Relaxed point defects in MgSe (Fm-3m)

Each is one defect in a periodic cell, named by the atoms that it adds and removes. Nearby atoms may have rearranged, and its site needn't be the most stable one. Unless it was free, the lattice is the bulk crystal's, which may come from another functional.

One Se vacancy (Mg27Se26, charge -2), relaxed in r2SCAN+rVV10:
53
Lattice="-8.1827 0 8.1827 0 8.1827 8.1827 -8.1827 8.1827 0" pbc="T T T"
Mg -2.737 0.023 2.724
Se -2.681 2.728 2.724
Se -5.453 5.441 2.721
Mg -2.735 5.427 2.723
Se -8.145 8.154 2.715
Mg -5.451 0.022 5.44
Mg -5.452 5.426 5.441
Se -5.446 8.115 5.44
Mg -8.161 8.193 5.436
Se -8.138 10.91 5.403
Se -5.453 2.727 5.497
Mg -2.728 2.725 5.45
Se -2.713 5.443 5.463
Se -8.188 5.479 5.45
Se -10.899 8.189 5.46
Se -8.28 2.729 8.077
Se -5.455 10.91 8.131
Mg -8.182 0.023 8.174
Mg -8.183 5.439 8.176
Mg -2.748 5.442 8.191
Se -10.909 5.48 8.17
Se -5.464 5.522 8.186
Se -13.643 8.153 8.215
Mg -10.924 8.193 8.198
Se -8.195 8.192 8.163
Mg -5.458 8.211 8.185
Se -2.721 8.157 8.175
Se -10.953 10.908 8.224
Mg -8.181 10.91 8.177
Mg -2.746 10.91 8.197
Se -8.19 13.63 8.165
Mg -5.456 13.614 8.186
Mg -13.747 10.939 8.48
Mg -16.066 10.936 10.792
Se -8.173 5.521 10.895
Se -10.917 8.115 10.912
Mg -8.173 8.21 10.9
Se -5.455 8.195 10.904
Mg -13.61 8.403 10.93
Se -8.226 10.909 10.902
Mg -5.454 10.91 10.905
Mg -13.664 13.426 10.876
Mg -8.171 13.614 10.901
Se -10.947 13.665 10.91
Mg -11.209 10.884 11.018
Mg -13.526 10.885 13.342
Mg -8.166 5.443 13.61
Mg -10.91 8.198 13.63
Se -8.182 8.156 13.636
Mg -8.162 10.909 13.612
Mg -10.908 13.614 13.633
Se -13.63 13.666 13.594
Se -10.81 10.908 13.732

One Se vacancy (Mg27Se26, charge -1, atomic moments summing to 0.3 μB), relaxed in r2SCAN+rVV10:
53
Lattice="-8.1827 0 8.1827 0 8.1827 8.1827 -8.1827 8.1827 0" pbc="T T T"
Mg -2.739 0.021 2.724
Se -2.692 2.727 2.728
Mg -2.74 5.431 2.726
Se -5.454 5.454 2.721
Se -8.157 8.172 2.717
Mg -5.452 0.021 5.437
Mg -2.732 2.727 5.445
Mg -5.45 5.432 5.436
Se -8.181 5.474 5.446
Se -5.447 8.145 5.448
Mg -8.171 8.189 5.444
Se -8.145 10.909 5.411
Se -5.449 2.727 5.486
Se -2.719 5.448 5.457
Se -10.904 8.187 5.455
Se -8.246 2.728 8.111
Se -5.459 10.91 8.142
Mg -8.184 0.012 8.173
Mg -8.182 5.445 8.174
Mg -2.736 5.447 8.181
Se -10.912 5.474 8.177
Se -5.46 5.491 8.177
Se -13.642 8.171 8.199
Mg -10.915 8.19 8.186
Se -8.189 8.189 8.168
Mg -5.457 8.205 8.188
Se -2.726 8.162 8.179
Se -10.945 10.91 8.216
Mg -8.176 10.91 8.182
Mg -2.741 10.909 8.193
Se -8.188 13.633 8.171
Mg -5.458 13.617 8.19
Mg -13.713 10.929 8.423
Mg -16.113 10.929 10.827
Se -8.179 5.49 10.898
Se -10.912 8.146 10.911
Mg -8.169 8.207 10.901
Se -5.454 8.184 10.904
Mg -13.617 8.368 10.924
Se -8.217 10.91 10.899
Mg -5.455 10.911 10.905
Mg -13.656 13.463 10.884
Se -10.934 13.646 10.908
Mg -8.168 13.616 10.9
Mg -11.162 10.889 10.983
Mg -13.56 10.889 13.387
Mg -8.177 5.447 13.624
Mg -10.908 8.191 13.634
Se -8.18 8.163 13.632
Mg -8.167 10.909 13.617
Se -13.633 13.647 13.609
Mg -10.906 13.623 13.634
Se -10.844 10.907 13.699

One interstitial Se atom (Mg27Se28, charge -2), relaxed in r2SCAN+rVV10:
55
Lattice="-8.1827 0 8.1827 0 8.1827 8.1827 -8.1827 8.1827 0" pbc="T T T"
Mg -5.493 5.485 0.05
Mg -2.678 0.015 2.688
Se -2.736 2.741 2.736
Se -5.433 5.425 2.747
Mg -8.123 5.485 2.687
Mg -5.483 8.091 2.697
Se -8.188 8.195 2.749
Mg -8.186 10.867 2.704
Se -5.445 2.742 5.448
Se -2.743 5.433 5.442
Mg -8.184 8.184 5.43
Mg -5.495 0.022 5.504
Se -8.169 5.454 5.455
Mg -5.479 5.458 5.493
Mg -0.036 5.485 5.501
Mg -10.846 5.551 5.503
Se -5.469 8.138 5.471
Mg -2.697 8.124 5.484
Se -10.912 8.201 5.452
Mg -5.491 10.85 5.472
Mg -10.892 10.887 5.475
Se -8.195 10.903 5.465
Se -8.182 2.75 8.181
Mg -8.185 5.432 8.179
Se -5.444 5.446 8.183
Se -10.912 5.453 8.187
Mg -2.681 5.484 8.158
Mg -16.361 8.182 8.184
Se -13.614 8.197 8.178
Mg -10.934 8.184 8.182
Se -8.178 8.171 8.186
Mg -5.43 8.188 8.18
Se -2.748 8.193 8.183
Mg -13.659 10.868 8.185
Se -10.899 10.904 8.175
Mg -8.182 10.936 8.183
Se -5.466 10.904 8.19
Mg -2.702 10.874 8.189
Se -8.187 13.617 8.18
Se -10.566 13.916 10.612
Se -13.896 10.534 10.657
Mg -5.555 5.596 10.826
Se -8.192 5.448 10.918
Mg -10.878 5.462 10.883
Se -10.894 8.143 10.897
Mg -8.187 8.191 10.934
Se -5.446 8.209 10.918
Mg -10.89 10.868 10.882
Se -8.169 10.903 10.9
Mg -5.473 10.884 10.89
Se -12.316 12.378 12.245
Se -8.185 8.198 13.617
Mg -8.175 10.875 13.662
Se -10.657 10.59 13.888
Se -13.952 13.929 13.975

One interstitial Mg atom (Mg28Se27, charge +2), loosely relaxed in r2SCAN+rVV10:
55
Lattice="-8.1827 0 8.1827 0 8.1827 8.1827 -8.1827 8.1827 0" pbc="T T T"
Mg -2.716 2.714 0.042
Mg -5.464 5.463 0.041
Mg -2.717 0.04 2.718
Mg -5.435 2.748 2.747
Se -2.73 2.734 2.731
Mg -0.04 2.714 2.717
Mg -2.747 5.435 2.747
Mg -8.143 5.464 2.718
Se -5.449 5.45 2.735
Mg -5.467 8.14 2.717
Se -8.184 8.178 2.732
Mg -2.746 2.747 5.435
Mg -5.435 5.436 5.438
Se -2.734 5.45 5.449
Se -10.915 8.231 5.45
Mg -8.182 8.18 5.445
Se -8.229 10.916 5.445
Mg -5.464 0.041 5.465
Mg -8.141 2.713 5.468
Se -5.452 2.735 5.452
Se -8.136 5.447 5.455
Mg -0.041 5.463 5.465
Se -5.448 8.132 5.451
Mg -2.715 8.139 5.468
Mg -10.648 5.718 5.717
Mg -5.719 10.64 5.721
Mg -5.466 2.714 8.142
Se -5.454 5.448 8.14
Mg -2.717 5.463 8.143
Se -10.92 10.915 8.134
Se -8.183 2.724 8.184
Se -10.912 5.447 8.229
Mg -8.183 5.443 8.183
Se -13.634 8.177 8.181
Mg -10.919 8.18 8.183
Se -8.182 8.184 8.183
Mg -5.444 8.18 8.183
Se -2.729 8.179 8.185
Mg -8.182 10.919 8.183
Se -5.444 10.915 8.23
Se -8.181 13.629 8.182
Mg -8.181 16.358 8.184
Mg -10.644 10.641 10.644
Mg -5.72 5.723 10.653
Se -8.229 5.448 10.912
Se -10.916 8.133 10.918
Mg -8.184 8.181 10.921
Se -5.45 8.232 10.916
Se -13.673 10.873 10.875
Se -8.134 10.915 10.922
Se -10.886 13.665 10.886
Mg -12.274 12.261 12.274
Se -8.18 8.177 13.636
Se -10.874 10.872 13.676
Se -13.663 13.667 13.659

One interstitial Mg atom (Mg28Se27, charge +1, atomic moments summing to 0.3 μB), loosely relaxed in r2SCAN+rVV10:
55
Lattice="-8.1827 0 8.1827 0 8.1827 8.1827 -8.1827 8.1827 0" pbc="T T T"
Mg -2.721 2.717 0.015
Mg -5.463 5.462 0.033
Mg -2.72 0.013 2.722
Mg -5.434 2.743 2.746
Se -2.729 2.725 2.724
Mg -0.023 2.715 2.721
Se -5.445 5.445 2.734
Mg -2.748 5.437 2.743
Mg -8.143 5.464 2.72
Mg -5.463 8.143 2.723
Se -8.187 8.183 2.734
Mg -2.749 2.742 5.438
Mg -5.435 5.436 5.441
Se -2.737 5.445 5.449
Mg -8.185 8.179 5.445
Mg -5.461 0.014 5.463
Mg -8.159 2.715 5.463
Se -5.454 2.725 5.46
Se -8.121 5.448 5.458
Mg -0.038 5.463 5.464
Se -5.462 8.141 5.468
Mg -2.719 8.144 5.462
Se -10.914 8.241 5.451
Se -8.241 10.908 5.45
Mg -10.647 5.715 5.701
Mg -5.717 10.67 5.701
Se -5.454 5.447 8.135
Se -10.916 10.908 8.137
Se -8.182 2.721 8.183
Mg -5.461 2.717 8.169
Se -10.91 5.449 8.231
Mg -8.182 5.443 8.184
Mg -2.719 5.461 8.152
Se -13.631 8.183 8.181
Mg -10.921 8.179 8.179
Se -8.183 8.187 8.184
Mg -5.443 8.178 8.189
Se -2.729 8.184 8.186
Mg -8.182 10.92 8.183
Se -5.45 10.906 8.228
Se -8.182 13.627 8.183
Mg -8.18 16.356 8.184
Mg -5.72 5.715 10.665
Mg -10.647 10.67 10.662
Se -10.818 13.66 10.834
Se -8.246 5.449 10.91
Se -10.901 8.142 10.901
Mg -8.179 8.179 10.923
Se -5.451 8.241 10.916
Se -13.668 10.839 10.9
Se -8.125 10.907 10.917
Mg -12.275 12.338 12.269
Se -8.176 8.183 13.634
Se -10.883 10.844 13.649
Se -13.725 13.658 13.716

Se in place of one Mg atom (Mg26Se28, charge +2), relaxed in r2SCAN+rVV10:
54
Lattice="-8.1827 0 8.1827 0 8.1827 8.1827 -8.1827 8.1827 0" pbc="T T T"
Mg -2.762 2.764 0.005
Mg -5.444 2.736 2.728
Se -2.723 2.725 2.724
Mg -2.737 5.445 2.74
Se -5.469 5.466 2.707
Se -8.198 8.189 2.652
Mg -0.004 2.767 2.763
Mg -2.73 2.737 5.445
Mg -8.172 2.76 5.416
Mg -5.436 5.446 5.437
Se -5.452 2.728 5.45
Se -8.176 5.471 5.468
Se -2.712 5.462 5.466
Se -10.883 8.181 5.475
Mg -8.176 8.184 5.538
Se -5.466 8.182 5.465
Se -8.176 10.893 5.467
Se -8.184 0.002 8.18
Se -8.176 2.66 8.184
Mg -5.414 2.766 8.171
Se -10.89 5.472 8.18
Mg -8.18 5.547 8.179
Se -5.472 5.474 8.175
Se -13.699 8.187 8.16
Mg -10.826 8.184 8.183
Se -8.181 8.185 8.181
Mg -5.539 8.183 8.173
Se -2.66 8.179 8.196
Mg -8.181 10.828 8.177
Se -10.89 10.892 8.182
Se -5.47 10.891 8.172
Mg -10.946 13.599 8.187
Se -8.184 13.699 8.172
Mg -8.184 8.18 10.83
Se -8.181 5.469 10.886
Mg -13.601 8.186 10.939
Se -10.896 8.184 10.892
Se -5.475 8.179 10.878
Mg -2.769 8.181 10.948
Se -13.651 10.902 10.891
Mg -10.927 10.921 10.921
Se -8.186 10.894 10.889
Mg -13.63 13.625 10.91
Se -10.912 13.639 10.906
Mg -8.193 13.603 10.939
Mg -10.94 8.18 13.6
Mg -5.412 8.181 13.589
Mg -13.62 10.92 13.615
Se -10.893 10.897 13.648
Mg -16.354 13.601 13.594
Se -13.635 13.638 13.629
Mg -10.916 13.625 13.625
Se -8.163 8.178 13.697
Mg -13.601 13.602 16.347

Se in place of one Mg atom (Mg26Se28, charge -2), relaxed in r2SCAN+rVV10:
54
Lattice="-8.1827 0 8.1827 0 8.1827 8.1827 -8.1827 8.1827 0" pbc="T T T"
Mg -5.489 5.48 0.009
Mg -5.533 8.174 2.647
Mg -5.438 2.716 2.729
Mg -2.693 5.414 2.729
Se -2.712 2.748 2.786
Se -5.424 5.465 2.754
Se -8.182 8.176 2.778
Mg -10.816 8.177 2.94
Se -8.153 5.445 5.439
Se -2.72 5.431 5.447
Mg -8.147 8.175 5.375
Se -8.157 10.907 5.435
Mg -8.156 2.627 5.543
Se -5.392 2.748 5.457
Mg -10.87 5.396 5.487
Mg -5.439 5.418 5.484
Mg -13.488 8.177 5.53
Se -10.863 8.176 5.518
Se -5.448 8.175 5.481
Mg -10.873 10.957 5.488
Se -1.223 8.176 7.104
Se -8.138 2.914 8.207
Se -10.92 5.431 8.202
Se -5.429 5.432 8.192
Mg -8.166 5.452 8.193
Mg -2.607 5.599 8.178
Se -13.594 8.177 8.182
Mg -11 8.178 8.212
Se -8.223 8.174 8.155
Mg -5.611 8.175 8.183
Mg -2.611 10.76 8.184
Mg -13.673 10.873 8.188
Se -10.922 10.921 8.2
Mg -8.168 10.894 8.193
Se -5.43 10.92 8.193
Se -8.137 13.433 8.208
Se -3.146 8.177 8.688
Mg -8.168 8.174 10.805
Se -8.163 5.43 10.933
Se -10.885 8.177 10.898
Se -5.456 8.175 10.94
Mg -16.351 10.87 10.859
Se -13.606 10.884 10.935
Mg -10.875 10.941 10.909
Se -8.163 10.918 10.935
Mg -13.619 13.634 10.913
Mg -8.165 13.664 10.861
Se -10.892 13.607 10.965
Se -7.792 8.175 13.314
Mg -11.051 8.177 13.464
Se -10.901 10.919 13.63
Se -13.574 13.604 13.642
Mg -13.624 10.933 13.667
Mg -16.34 13.723 13.724

Se in place of one Mg atom (Mg26Se28, charge -4), relaxed in r2SCAN+rVV10:
54
Lattice="-8.1827 0 8.1827 0 8.1827 8.1827 -8.1827 8.1827 0" pbc="T T T"
Se -2.745 2.742 2.71
Se -5.447 5.449 2.734
Mg -5.508 8.183 2.674
Se -8.209 8.198 2.784
Mg -8.165 8.156 5.32
Se -5.47 2.741 5.437
Se -8.177 5.48 5.422
Se -2.735 5.459 5.448
Se -10.934 8.18 5.431
Se -5.46 8.176 5.42
Se -8.19 10.921 5.434
Mg -10.856 5.4 5.509
Mg -5.481 5.468 5.492
Mg -10.905 10.893 5.46
Mg -5.395 10.856 5.512
Mg -2.323 8.133 5.863
Mg -8.217 5.679 8.148
Se -8.309 8.266 8.057
Se -5.429 5.404 8.182
Se -10.942 5.479 8.189
Mg -2.699 5.519 8.202
Se -13.585 8.197 8.156
Mg -11.047 8.156 8.2
Mg -5.751 8.221 8.15
Mg -2.246 10.385 8.215
Mg -13.668 10.89 8.203
Se -10.931 10.921 8.176
Se -5.484 10.937 8.183
Mg -8.163 11.009 8.203
Se -8.197 13.535 8.168
Mg -5.505 13.673 8.178
Se -8.029 3.275 8.332
Se -3.359 8.031 8.351
Mg -8.213 8.222 10.616
Se -8.183 5.402 10.938
Mg -10.873 5.469 10.885
Mg -5.477 5.472 10.888
Se -10.943 8.176 10.906
Mg -2.718 8.154 10.868
Mg -16.344 10.888 10.878
Se -8.182 10.937 10.884
Mg -5.477 10.867 10.887
Mg -8.186 13.674 10.86
Se -5.411 8.172 10.956
Se -13.579 10.905 10.967
Mg -10.853 10.856 10.97
Se -10.913 13.567 10.964
Se -8.013 8.03 13.008
Mg -5.496 8.152 13.646
Se -13.581 13.566 13.635
Mg -8.162 5.515 13.665
Se -10.847 10.877 13.703
Mg -8.151 10.379 14.122
Se -8.726 8.563 15.829

Se in place of one Mg atom (Mg26Se28, charge +1, atomic moments summing to 0.7 μB), loosely relaxed in r2SCAN+rVV10:
54
Lattice="-8.1827 0 8.1827 0 8.1827 8.1827 -8.1827 8.1827 0" pbc="T T T"
Mg -2.747 2.748 0.01
Se -8.183 8.182 0.009
Mg -5.452 2.737 2.724
Se -2.729 2.731 2.734
Se -5.468 5.475 2.707
Mg -2.737 5.451 2.737
Mg -8.192 5.476 2.77
Mg -10.897 8.183 2.786
Mg -5.48 8.185 2.761
Mg -8.19 10.891 2.773
Se -8.194 8.184 2.944
Se -5.449 2.731 5.443
Mg -2.723 2.735 5.449
Mg -5.443 5.453 5.436
Se -8.176 5.42 5.5
Se -2.714 5.472 5.465
Se -10.93 8.182 5.506
Mg -8.182 8.184 5.536
Se -5.418 8.183 5.499
Se -8.175 10.944 5.501
Se -13.726 8.184 8.133
Se -8.178 2.639 8.183
Mg -5.43 2.751 8.167
Se -10.903 5.454 8.179
Mg -8.181 5.516 8.176
Se -5.459 5.457 8.177
Mg -10.855 8.182 8.182
Se -8.179 8.182 8.172
Mg -5.503 8.183 8.172
Se -2.638 8.181 8.221
Mg -8.18 10.848 8.176
Se -10.902 10.909 8.179
Se -5.458 10.91 8.177
Mg -10.931 13.616 8.19
Se -8.182 13.727 8.172
Mg -8.179 8.182 10.813
Se -5.425 8.183 10.847
Se -8.186 5.414 10.853
Se -10.948 8.182 10.856
Se -13.647 10.893 10.892
Mg -10.919 10.914 10.92
Se -8.185 10.951 10.854
Mg -13.636 13.629 10.906
Se -10.911 13.635 10.914
Se -8.167 8.181 13.419
Mg -8.172 5.468 13.582
Mg -10.887 8.181 13.596
Mg -5.459 8.182 13.569
Mg -13.625 10.913 13.619
Se -10.894 10.891 13.649
Mg -8.17 10.895 13.585
Se -13.632 13.634 13.623
Mg -10.907 13.628 13.63
Mg -13.614 13.615 16.347

Se in place of one Mg atom (Mg26Se28, charge -1, atomic moments summing to 0.7 μB), loosely relaxed in r2SCAN+rVV10:
54
Lattice="-8.1827 0 8.1827 0 8.1827 8.1827 -8.1827 8.1827 0" pbc="T T T"
Mg -5.511 5.508 0.008
Mg -2.723 2.713 0.071
Mg -5.444 2.725 2.736
Mg -2.709 5.435 2.748
Mg -8.172 5.506 2.671
Se -5.435 5.474 2.745
Mg -5.523 8.177 2.658
Se -2.719 2.764 2.802
Se -8.172 8.178 2.791
Mg -10.813 8.178 2.936
Mg -2.835 8.167 5.334
Se -8.159 5.443 5.435
Mg -8.137 8.176 5.387
Se -8.159 10.91 5.435
Mg -8.109 2.711 5.46
Se -5.38 2.762 5.462
Mg -10.863 5.389 5.501
Mg -5.434 5.435 5.472
Se -2.694 5.476 5.489
Mg -13.442 8.178 5.543
Se -10.85 8.175 5.518
Se -5.436 8.175 5.487
Mg -10.865 10.958 5.499
Se -1.06 8.163 7.15
Se -8.217 8.176 8.147
Se -8.2 2.83 8.165
Se -10.93 5.442 8.206
Mg -8.202 5.43 8.163
Se -5.469 5.411 8.192
Se -13.581 8.178 8.192
Mg -10.985 8.176 8.225
Mg -5.59 8.176 8.183
Mg -13.698 10.848 8.191
Se -10.93 10.91 8.206
Mg -8.205 10.921 8.161
Se -5.472 10.944 8.192
Se -8.206 13.534 8.158
Mg -10.915 13.638 8.25
Se -3.068 8.176 8.652
Mg -8.175 8.176 10.779
Mg -16.354 10.849 10.849
Se -8.171 5.411 10.898
Se -10.878 8.176 10.922
Se -5.448 8.176 10.918
Se -13.615 10.88 10.931
Mg -10.891 10.915 10.931
Se -8.172 10.943 10.895
Mg -13.626 13.628 10.919
Se -10.901 13.587 10.985
Se -7.733 8.177 13.304
Mg -16.295 13.64 13.633
Se -13.562 13.589 13.645
Mg -13.615 10.914 13.655
Se -10.871 10.864 13.678

Mg in place of one Se atom (Mg28Se26, charge +2), loosely relaxed in r2SCAN+rVV10:
54
Lattice="-8.1827 0 8.1827 0 8.1827 8.1827 -8.1827 8.1827 0" pbc="T T T"
Se -2.876 2.705 2.691
Se -5.477 5.3 2.704
Mg -2.729 5.452 2.728
Mg -0.429 2.825 2.831
Mg -5.359 7.742 2.832
Se -8.06 8.297 2.759
Se -5.49 2.705 5.294
Mg -2.736 2.73 5.443
Se -2.738 5.449 5.444
Se -10.918 8.196 5.448
Se -5.429 8.202 5.435
Se -8.173 10.93 5.441
Mg -10.894 5.472 5.473
Se -8.166 5.457 5.461
Mg -5.454 5.455 5.453
Mg -0.005 5.486 5.488
Mg -8.179 8.187 5.495
Mg -2.7 8.186 5.485
Mg -5.439 10.93 5.538
Mg -5.355 2.83 7.737
Se -5.43 5.435 8.196
Se -10.904 5.457 8.2
Mg -8.171 5.488 8.195
Mg -2.696 5.487 8.177
Mg -16.354 8.194 8.194
Mg -10.873 8.187 8.186
Se -8.174 8.188 8.194
Mg -5.44 8.176 8.175
Se -2.698 8.207 8.203
Se -10.93 10.931 8.193
Mg -8.184 10.92 8.18
Se -5.478 10.882 8.152
Mg -5.444 13.612 8.169
Se -8.159 13.659 8.207
Se -8.038 2.759 8.323
Se -13.608 8.301 8.305
Mg -14.038 10.499 10.488
Mg -5.551 10.807 10.806
Se -8.167 5.434 10.937
Mg -5.436 5.54 10.931
Se -10.936 8.205 10.937
Mg -8.189 8.176 10.926
Se -5.482 8.152 10.881
Mg -2.752 8.17 10.912
Mg -10.821 10.932 10.929
Se -8.211 10.882 10.886
Se -10.911 13.635 10.919
Mg -8.196 13.611 10.922
Mg -5.454 8.169 13.612
Se -10.905 10.924 13.644
Mg -8.201 10.918 13.617
Se -13.629 13.636 13.638
Se -8.164 8.207 13.666
Mg -10.93 10.919 16.348

Mg in place of one Se atom (Mg28Se26, charge +4), relaxed in r2SCAN+rVV10:
54
Lattice="-8.1827 0 8.1827 0 8.1827 8.1827 -8.1827 8.1827 0" pbc="T T T"
Mg -2.722 2.747 0.03
Se -2.761 2.714 2.714
Se -5.458 5.289 2.718
Mg -0.234 2.782 2.824
Mg -2.741 5.389 2.753
Mg -10.886 8.19 2.753
Se -8.084 8.261 2.77
Mg -5.633 7.667 3.13
Se -5.478 2.713 5.272
Mg -2.748 2.743 5.406
Mg -5.464 5.51 5.427
Se -10.922 8.213 5.448
Mg -10.915 5.488 5.49
Se -8.16 5.452 5.49
Se -2.78 5.475 5.459
Mg -0.035 5.49 5.502
Mg -8.227 8.193 5.528
Se -8.188 10.93 5.478
Mg -2.736 8.207 5.561
Se -5.465 8.274 5.575
Mg -5.476 10.949 5.72
Mg -5.563 3.313 7.6
Se -13.708 7.993 8.061
Mg -10.843 8.032 8.062
Se -10.89 5.417 8.231
Mg -8.204 5.51 8.226
Mg -2.721 5.588 8.202
Mg -5.46 8.293 8.246
Se -2.675 8.264 8.243
Mg -8.132 10.939 8.206
Se -8.235 13.608 8.214
Mg -5.471 13.576 8.179
Mg -8.191 16.353 8.188
Se -5.461 5.683 8.254
Se -8.246 8.257 8.264
Se -5.44 10.929 8.252
Se -11.183 10.994 8.283
Se -7.888 2.726 8.399
Mg -12.853 9.691 9.555
Se -8.183 5.476 10.949
Mg -8.093 8.2 10.949
Se -5.427 8.259 10.933
Se -11.238 8.387 10.931
Se -8.11 10.897 10.901
Mg -5.433 10.873 10.865
Se -10.964 13.64 10.938
Mg -8.208 13.635 10.927
Mg -5.482 5.731 10.951
Mg -10.559 11.072 11.102
Se -8.239 8.215 13.616
Mg -5.48 8.179 13.605
Mg -8.185 10.91 13.637
Se -13.656 13.566 13.574
Se -10.929 10.942 13.683

Mg in place of one Se atom (Mg28Se26, charge -2), loosely relaxed in r2SCAN+rVV10:
54
Lattice="-8.1827 0 8.1827 0 8.1827 8.1827 -8.1827 8.1827 0" pbc="T T T"
Se -2.752 2.717 2.732
Se -5.459 5.421 2.716
Se -8.311 8.065 2.712
Mg -5.514 8.118 2.788
Se -5.45 2.727 5.433
Mg -5.447 5.482 5.44
Mg -8.151 8.185 5.414
Se -8.119 10.899 5.38
Se -2.708 5.426 5.457
Se -8.193 5.461 5.457
Se -5.444 8.127 5.549
Mg -13.634 8.166 5.479
Se -10.904 8.208 5.476
Mg -10.875 10.906 5.488
Se -8.307 2.731 8.053
Mg -5.638 2.856 8.132
Se -5.473 5.552 8.08
Se -13.655 8.162 8.14
Mg -8.223 10.908 8.137
Se -8.19 13.61 8.147
Se -10.918 5.473 8.175
Mg -8.185 5.454 8.184
Mg -2.757 5.457 8.203
Mg -16.346 8.194 8.198
Mg -10.961 8.201 8.229
Se -8.22 8.202 8.167
Mg -5.471 8.198 8.181
Se -2.717 8.172 8.17
Se -10.977 10.92 8.239
Se -5.47 10.926 8.172
Mg -2.76 10.915 8.204
Mg -8.247 2.64 10.723
Mg -13.596 13.525 10.84
Mg -10.887 5.461 10.908
Se -8.217 5.454 10.886
Se -10.861 8.129 10.928
Mg -8.203 8.123 10.902
Se -5.47 8.177 10.904
Mg -13.682 10.801 10.868
Se -8.193 10.892 10.892
Mg -5.477 10.883 10.891
Mg -8.208 13.613 10.889
Se -10.848 13.68 10.914
Mg -10.936 16.319 10.92
Mg -10.942 10.935 11.108
Mg -10.922 8.186 13.627
Se -8.189 8.159 13.64
Mg -13.436 10.888 13.611
Mg -8.156 10.898 13.604
Mg -16.322 13.621 13.589
Mg -10.919 13.641 13.624
Se -13.62 13.685 13.659
Se -10.783 10.913 13.761
Mg -13.649 13.686 16.325

Mg in place of one Se atom (Mg28Se26, charge +3, atomic moments summing to 0.3 μB), loosely relaxed in r2SCAN+rVV10:
54
Lattice="-8.1827 0 8.1827 0 8.1827 8.1827 -8.1827 8.1827 0" pbc="T T T"
Se -2.887 2.705 2.691
Se -5.475 5.278 2.707
Mg -2.726 5.451 2.728
Se -8.035 8.308 2.779
Mg -0.48 2.92 2.911
Mg -5.257 7.675 2.929
Se -5.491 2.706 5.291
Mg -2.735 2.729 5.446
Se -2.737 5.449 5.445
Se -10.915 8.201 5.448
Se -8.158 10.938 5.449
Mg -10.891 5.481 5.474
Se -8.16 5.457 5.462
Mg -5.453 5.452 5.456
Mg -0.003 5.503 5.506
Mg -8.178 8.191 5.52
Se -5.42 8.221 5.451
Mg -5.45 10.925 5.607
Mg -5.272 2.923 7.696
Se -10.902 5.456 8.205
Mg -8.165 5.518 8.199
Se -5.417 5.46 8.211
Mg -2.677 5.503 8.178
Mg -10.847 8.191 8.186
Se -8.164 8.202 8.203
Mg -5.426 8.186 8.182
Se -2.682 8.225 8.218
Mg -0.017 8.157 8.164
Se -10.918 10.938 8.206
Mg -8.185 10.936 8.18
Se -5.48 10.89 8.182
Mg -2.788 10.925 8.17
Mg -5.44 13.597 8.176
Se -8.147 13.67 8.218
Se -13.588 8.305 8.325
Se -8.006 2.777 8.356
Mg -14.463 10.045 10.078
Mg -5.542 10.815 10.822
Se -8.152 5.458 10.948
Mg -5.444 5.612 10.921
Se -10.919 8.221 10.944
Mg -8.183 8.185 10.939
Se -5.48 8.184 10.886
Mg -2.774 8.175 10.919
Mg -10.759 10.924 10.915
Se -8.184 10.889 10.884
Se -10.927 13.62 10.918
Mg -8.189 13.594 10.924
Mg -5.445 8.175 13.593
Se -10.924 10.929 13.623
Mg -8.195 10.925 13.577
Se -13.629 13.62 13.621
Mg -10.865 8.187 13.684
Se -8.148 8.224 13.681

Mg in place of one Se atom (Mg28Se26, charge +1, atomic moments summing to 0.3 μB), relaxed in r2SCAN+rVV10:
54
Lattice="-8.1827 0 8.1827 0 8.1827 8.1827 -8.1827 8.1827 0" pbc="T T T"
Mg -0.189 2.746 2.625
Se -2.76 2.715 2.716
Se -5.46 5.348 2.721
Mg -5.455 7.867 2.733
Se -8.145 8.191 2.709
Se -5.465 2.715 5.415
Se -2.735 5.433 5.448
Se -8.184 5.463 5.433
Mg -0.007 5.452 5.444
Se -10.919 8.191 5.447
Mg -8.188 8.179 5.443
Se -5.45 8.17 5.422
Se -8.133 10.907 5.388
Mg -5.461 5.45 5.463
Mg -10.905 5.452 5.463
Mg -2.722 8.178 5.464
Mg -10.901 10.904 5.465
Mg -5.372 10.898 5.629
Mg -5.563 2.748 7.981
Se -8.238 2.728 8.128
Se -10.932 5.463 8.183
Mg -8.209 5.454 8.156
Se -5.478 5.458 8.189
Mg -2.742 5.453 8.176
Se -13.658 8.189 8.219
Mg -10.925 8.179 8.178
Se -8.195 8.193 8.173
Mg -5.468 8.17 8.159
Se -2.742 8.166 8.186
Mg -0.022 8.181 8.16
Se -10.981 10.908 8.24
Mg -8.208 10.905 8.157
Se -5.457 10.898 8.202
Se -8.19 13.618 8.178
Mg -10.903 5.449 10.905
Se -8.174 5.455 10.889
Mg -5.478 5.688 10.889
Se -10.948 8.174 10.917
Mg -8.203 8.17 10.898
Se -5.462 8.239 10.902
Mg -13.623 10.853 10.888
Se -8.153 10.898 10.908
Mg -5.453 10.883 10.901
Se -10.95 13.619 10.914
Mg -8.202 13.635 10.898
Mg -10.903 16.353 10.905
Mg -10.713 10.899 11
Se -8.18 8.167 13.623
Mg -8.196 10.906 13.641
Se -13.636 13.623 13.6
Mg -13.643 16.352 13.646
Se -10.87 10.906 13.678
Mg -13.651 13.635 16.343
Mg -10.908 10.906 16.352
